Relaxed crystal structures

Sn3Te4 (R-3m), relaxed in vdW-DF3-opt2:
{"group": "R-3m", "cell": {"a": 4.302, "c": 41.875}, "sites": [["Sn", "3a", 0, 0, 0], ["Sn", "6c", 0, 0, 0.2399], ["Te", "6c", 0, 0, 0.1334], ["Te", "6c", 0, 0, 0.3778]]}

Ge2Te3 (P-31m), relaxed in vdW-DF3-opt2:
{"group": "P-31m", "cell": {"a": 6.976, "c": 6.945}, "sites": [["Ge", "2c", "1/3", "2/3", 0], ["Ge", "2e", 0, 0, 0.1756], ["Te", "6k", 0.3597, 0, 0.2786]]}

Ge2Te3 (R-3m), relaxed in vdW-DF3-opt2:
{"group": "R-3m", "cell": {"a": 4.124, "c": 27.622}, "sites": [["Ge", "6c", 0, 0, 0.399], ["Te", "3a", 0, 0, 0], ["Te", "6c", 0, 0, 0.2105]]}

Sn2O3 (R-3), relaxed in vdW-DF3-opt2:
{"group": "R-3", "cell": {"a": 5.38, "c": 20.584}, "sites": [["Sn", "6c", 0, 0, 0.1073], ["Sn", "6c", 0, 0, 0.3333], ["O", "18f", 0.0004, 0.3497, 0.0548]]}

Sn2O3 (P21/c), relaxed in vdW-DF3-opt2:
{"group": "P2_1/c", "cell": {"a": 11.183, "b": 4.862, "c": 5.799, "beta": 103.01}, "sites": [["Sn", "4e", 0.1213, 0.0022, 0.8938], ["Sn", "4e", 0.3671, 0.0018, 0.6706], ["O", "4e", 0.0494, 0.6922, 0.6543], ["O", "4e", 0.1955, 0.3024, 0.14], ["O", "4e", 0.2959, 0.6763, 0.4471]]}

Ge3Te4 (R-3m), relaxed in vdW-DF3-opt2:
{"group": "R-3m", "cell": {"a": 4.036, "c": 40.781}, "sites": [["Ge", "3a", 0, 0, 0], ["Ge", "6c", 0, 0, 0.2417], ["Te", "6c", 0, 0, 0.1301], ["Te", "6c", 0, 0, 0.3762]]}
